Relaxed structures from a DFT study of Mg on Si's site next to N on O's site in SiO2 (P3221)

They can include metastable forms, forms that only their symmetry keeps from distorting, and reference structures, such as a clean host or a free molecule. Many lattices were held, and may come from another functional. Learned potentials proposed many of the starting structures, and made any amorphous part.

A supercell with the defect (1 Mg, 1 N, 47 O and 23 Si atoms, charge +1, net moment 2 μB), relaxed in r2SCAN:
72
Lattice="0 -8.5203 -5.416 0 8.5203 -5.416 9.8384 0 -5.416" pbc="T T T"
O 8.372 0.567 -13.869
O 9.33 2.986 -13.678
O 6.434 -1.1 -13.339
Si 7.343 0.062 -12.7
Si 9.558 -4.194 -12.57
O 8.602 -2.956 -12.093
O 6.397 1.248 -12.148
O 8.748 5.189 -12.096
O 8.182 -0.48 -11.435
O 5.741 3.638 -11.427
O 3.027 -0.684 -11.311
Si 8.616 -1.922 -10.858
Si 6.309 2.231 -10.852
Si 8.665 6.345 -10.942
Si 3.678 -2.092 -10.798
O 3.027 2.516 -10.302
O 7.791 2.488 -10.274
O 7.697 -6.103 -10.232
O 5.147 -1.797 -10.222
O 0.337 1.106 -10.246
O 7.658 5.884 -9.769
O 7.631 -2.426 -9.681
O 2.725 -2.659 -9.633
O 5.405 1.645 -9.648
Si 8.833 -6.658 -9.271
Si 3.891 1.97 -9.106
Si 1.252 -2.327 -9.05
Si 6.176 -2.183 -9.044
Si 8.689 2.048 -9.004
Si 6.288 6.232 -8.999
O 3.265 0.619 -8.45
O 0.706 -3.648 -8.336
O 5.723 -3.516 -8.259
O 8.156 0.682 -8.323
O 5.75 4.899 -8.283
O 1.376 -1.13 -7.958
O 3.81 -5.215 -7.887
O 6.184 -1.019 -7.939
O 3.945 3.055 -7.877
O 8.651 3.181 -7.859
Si 2.33 0.001 -7.305
Si 0.02 4.184 -7.3
Si 7.192 0.004 -7.224
Si 4.784 4.225 -7.172
Si 4.824 -4.227 -7.149
O 1.377 1.065 -6.551
O 3.785 5.377 -6.604
O 6.24 1.059 -6.459
O 3.76 -3.242 -6.345
O 8.145 -0.786 -6.172
O 3.312 -0.619 -6.157
O 0.851 3.569 -6.072
N 0.892 -7.382 -5.96
O 0.542 -4.714 -5.907
O 5.643 3.605 -5.938
Si 3.8 -1.91 -5.379
Si 1.324 2.187 -5.385
Mg 2.266 -4.376 -5.298
Si 6.162 2.202 -5.331
O 0.288 6.621 -4.876
O 0.235 -1.721 -4.755
O 2.794 2.394 -4.754
O 5.222 -1.741 -4.694
O 2.669 -2.4 -4.29
O 0.342 1.774 -4.166
O 5.201 1.726 -4.096
Si 1.232 -2.063 -3.554
Si 3.729 2.071 -3.49
O 0.98 -3.49 -2.871
O 3.037 0.92 -2.563
O 1.232 -0.898 -2.435
Si 2.141 0.088 -1.544

A supercell with the defect (1 Mg, 1 N, 47 O and 23 Si atoms, charge +1, net moment 2 μB), relaxed in HSE06:
72
Lattice="0 -8.5203 -5.416 0 8.5203 -5.416 9.8384 0 -5.416" pbc="T T T"
O 8.391 0.581 -13.859
O 9.348 2.995 -13.689
O 6.445 -1.078 -13.357
Si 7.354 0.068 -12.702
Si 9.562 -4.184 -12.559
O 6.416 1.255 -12.15
O 8.597 -2.952 -12.098
O 8.749 5.165 -12.081
O 8.178 -0.486 -11.439
O 5.744 3.631 -11.435
O 3.025 -0.7 -11.328
Si 8.603 -1.927 -10.861
Si 6.311 2.231 -10.855
Si 8.656 6.331 -10.944
Si 3.671 -2.101 -10.8
O 0.344 1.119 -10.254
O 3.022 2.517 -10.298
O 7.781 2.494 -10.26
O 7.694 -6.103 -10.216
O 5.128 -1.794 -10.21
O 7.631 5.889 -9.786
O 7.609 -2.433 -9.698
O 5.397 1.642 -9.666
O 2.708 -2.661 -9.647
Si 8.835 -6.648 -9.265
Si 3.895 1.978 -9.112
Si 1.248 -2.321 -9.048
Si 6.168 -2.174 -9.046
Si 8.691 2.06 -9.001
Si 6.281 6.242 -8.996
O 3.273 0.638 -8.438
O 0.72 -3.631 -8.309
O 8.168 0.702 -8.308
O 5.766 4.918 -8.258
O 5.722 -3.495 -8.242
O 1.386 -1.112 -7.979
O 6.198 -1 -7.958
O 3.822 -5.207 -7.897
O 3.967 3.067 -7.893
O 8.668 3.196 -7.865
Si 2.339 0.004 -7.309
Si 0.029 4.182 -7.297
Si 7.206 0.004 -7.226
Si 4.799 4.224 -7.169
Si 4.828 -4.225 -7.147
O 3.796 5.363 -6.593
O 1.389 1.053 -6.539
O 6.261 1.042 -6.438
O 3.765 -3.252 -6.337
O 8.157 -0.807 -6.195
O 3.316 -0.636 -6.173
O 0.866 3.556 -6.084
N 0.878 -7.425 -5.959
O 0.531 -4.697 -5.893
O 5.65 3.587 -5.944
Si 3.788 -1.919 -5.379
Si 1.326 2.18 -5.385
Mg 2.261 -4.385 -5.312
Si 6.165 2.192 -5.326
O 0.267 6.609 -4.861
O 0.21 -1.723 -4.744
O 5.193 -1.744 -4.67
O 2.789 2.386 -4.744
O 2.643 -2.404 -4.31
O 0.334 1.78 -4.177
O 5.196 1.723 -4.1
Si 1.22 -2.06 -3.562
Si 3.732 2.073 -3.488
O 0.976 -3.47 -2.852
O 1.243 -0.883 -2.46
O 3.045 0.933 -2.548
Si 2.149 0.081 -1.553

A supercell with the defect (1 Mg, 1 N, 47 O and 23 Si atoms, charge +1, net moment 2 μB), relaxed in PBEsol:
72
Lattice="0 -8.5203 -5.416 0 8.5203 -5.416 9.8384 0 -5.416" pbc="T T T"
O 8.371 0.556 -13.902
O 9.348 2.974 -13.684
O 6.438 -1.124 -13.332
Si 7.348 0.059 -12.715
Si 9.558 -4.229 -12.562
O 6.385 1.246 -12.168
O 8.618 -2.977 -12.072
O 8.753 5.208 -12.136
O 8.199 -0.472 -11.441
O 5.731 3.646 -11.417
O 3.022 -0.658 -11.284
Si 6.304 2.226 -10.86
Si 8.674 6.339 -10.945
Si 3.677 -2.079 -10.8
Si 8.628 -1.917 -10.847
O 0.3 1.069 -10.293
O 3.035 2.529 -10.326
O 7.801 2.487 -10.295
O 7.7 -6.064 -10.244
O 5.166 -1.789 -10.247
O 7.677 5.839 -9.767
O 7.648 -2.424 -9.655
O 2.75 -2.673 -9.614
O 5.411 1.628 -9.64
Si 8.846 -6.659 -9.302
Si 3.887 1.965 -9.114
Si 1.264 -2.352 -9.036
Si 6.171 -2.189 -9.041
Si 8.684 2.03 -9.011
Si 6.297 6.216 -9.012
O 3.244 0.603 -8.481
O 0.734 -3.691 -8.315
O 5.703 -3.535 -8.27
O 8.152 0.65 -8.342
O 5.732 4.878 -8.311
O 3.769 -5.222 -7.874
O 1.362 -1.156 -7.93
O 6.154 -1.032 -7.916
O 3.911 3.046 -7.87
O 8.624 3.163 -7.854
Si 2.319 0 -7.309
Si 0.033 4.185 -7.315
Si 7.182 -0.002 -7.219
Si 4.762 4.229 -7.178
Si 4.796 -4.23 -7.143
O 1.35 1.072 -6.57
O 3.759 5.397 -6.627
O 6.228 1.074 -6.471
O 3.728 -3.235 -6.334
O 3.324 -0.584 -6.153
O 8.139 -0.778 -6.149
O 0.856 3.591 -6.062
N 0.964 -7.262 -5.944
O 0.528 -4.792 -5.883
O 5.625 3.628 -5.929
Si 3.811 -1.887 -5.379
Si 1.324 2.19 -5.39
Si 6.157 2.217 -5.331
Mg 2.235 -4.347 -5.218
O 0.304 6.601 -4.872
O 0.262 -1.707 -4.758
O 2.811 2.393 -4.78
O 5.259 -1.723 -4.727
O 2.699 -2.358 -4.252
O 0.354 1.765 -4.155
O 5.213 1.723 -4.081
Si 1.244 -2.034 -3.528
Si 3.725 2.062 -3.492
O 1.01 -3.51 -2.91
O 3.029 0.891 -2.586
O 1.19 -0.895 -2.378
Si 2.115 0.128 -1.51

A supercell with the defect (1 Mg, 1 N, 47 O and 23 Si atoms, charge +1, net moment 2 μB), relaxed in RPBE:
72
Lattice="0 -8.5203 -5.416 0 8.5203 -5.416 9.8384 0 -5.416" pbc="T T T"
O 8.333 0.521 -13.905
O 9.293 2.951 -13.639
O 6.378 -1.138 -13.29
Si 7.306 0.053 -12.697
Si 9.557 -4.221 -12.574
O 6.347 1.258 -12.167
O 8.619 -2.946 -12.111
O 8.721 5.218 -12.13
O 8.171 -0.456 -11.416
O 5.737 3.675 -11.404
O 3.055 -0.635 -11.283
Si 8.641 -1.91 -10.858
Si 6.302 2.242 -10.852
Si 8.675 6.351 -10.929
Si 3.703 -2.067 -10.799
O 7.71 -6.073 -10.262
O 5.208 -1.783 -10.266
O 3.046 2.526 -10.323
O 7.816 2.494 -10.313
O 0.339 1.069 -10.248
O 7.689 -2.459 -9.652
O 7.692 5.858 -9.729
O 2.784 -2.658 -9.597
O 5.426 1.637 -9.615
Si 8.821 -6.679 -9.28
Si 6.2 -2.216 -9.051
Si 3.885 1.958 -9.103
Si 1.28 -2.358 -9.033
Si 8.687 2.029 -9.014
Si 6.286 6.217 -9.002
O 3.249 0.578 -8.483
O 8.157 0.636 -8.356
O 0.752 -3.717 -8.338
O 5.717 -3.582 -8.313
O 5.713 4.853 -8.341
O 3.763 -5.243 -7.855
O 1.35 -1.17 -7.907
O 6.169 -1.074 -7.902
O 8.608 3.164 -7.851
O 3.882 3.032 -7.841
Si 2.309 0.004 -7.302
Si 0.003 4.188 -7.309
Si 4.801 -4.229 -7.154
Si 7.183 -0.008 -7.222
Si 4.751 4.226 -7.18
O 1.331 1.096 -6.591
O 3.751 5.407 -6.634
O 6.209 1.077 -6.498
O 3.732 -3.204 -6.371
O 8.144 -0.754 -6.125
O 3.306 -0.551 -6.115
O 0.853 3.621 -6.053
N 0.928 -7.291 -5.957
O 0.517 -4.76 -5.879
O 5.637 3.644 -5.929
Si 3.815 -1.874 -5.378
Si 1.325 2.208 -5.395
Si 6.158 2.216 -5.345
Mg 2.24 -4.35 -5.225
O 0.325 6.6 -4.879
O 0.288 -1.676 -4.786
O 2.822 2.417 -4.796
O 5.273 -1.704 -4.739
O 2.719 -2.375 -4.236
O 5.221 1.71 -4.087
O 0.369 1.766 -4.146
Si 1.243 -2.045 -3.538
Si 3.727 2.057 -3.501
O 0.971 -3.53 -2.942
O 3.024 0.861 -2.623
O 1.181 -0.924 -2.362
Si 2.124 0.109 -1.521
